Relaxed point defects in Y6GaTe3Se2 (C2/m)

Each is one defect in a periodic cell, named by the atoms that it adds and removes. Nearby atoms may have rearranged, and its site needn't be the most stable one. Unless it was free, the lattice is the bulk crystal's, which may come from another functional.

One Ga vacancy (Ga3Se8Te12Y24), relaxed in r2SCAN+rVV10:
47
Lattice="-6.0445 -6.2871 7.0301 -6.0445 6.2871 7.0301 -2.4436 25.1483 -14.0607" pbc="T T T"
Te -3.641 23.028 -10.556
Y -2.423 16.825 -8.584
Y -6.034 23.075 -8.581
Se -4.842 16.773 -7.011
Se -4.842 20.949 -7.011
Y -7.333 16.865 -5.55
Y -7.333 20.858 -5.55
Y -3.681 14.616 -5.471
Y -7.227 25.148 -5.463
Te -2.398 8.458 -3.485
Te -6.09 14.745 -3.545
Te -6.085 18.861 -3.522
Te -9.685 20.982 -3.526
Te -9.732 25.148 -3.503
Y -4.807 8.329 -1.56
Y -4.905 12.574 -1.581
Y -8.467 14.611 -1.554
Y -8.563 18.861 -1.564
Y -12.079 20.935 -1.551
Y -12.177 25.148 -1.515
Ga -3.617 6.287 -0.004
Se -7.266 8.373 0
Ga -7.266 12.574 0
Se -7.266 16.775 0
Ga -10.915 18.861 0.004
Y -2.356 0 1.515
Y -2.454 4.213 1.551
Y -5.97 6.287 1.564
Y -6.065 10.538 1.554
Y -9.628 12.574 1.581
Y -9.726 16.819 1.56
Te -4.801 0 3.502
Te -4.848 4.167 3.526
Te -8.448 6.287 3.522
Te -8.442 10.403 3.545
Te -12.135 16.69 3.485
Y -7.305 0 5.462
Y -10.851 10.532 5.47
Y -7.199 4.29 5.55
Y -7.199 8.284 5.55
Se -6.044 -2.086 7.03
Se -6.044 2.086 7.03
Se -9.691 4.199 7.011
Se -9.691 8.375 7.011
Y -8.498 2.074 8.581
Y -12.11 8.323 8.584
Te -10.892 2.12 10.556
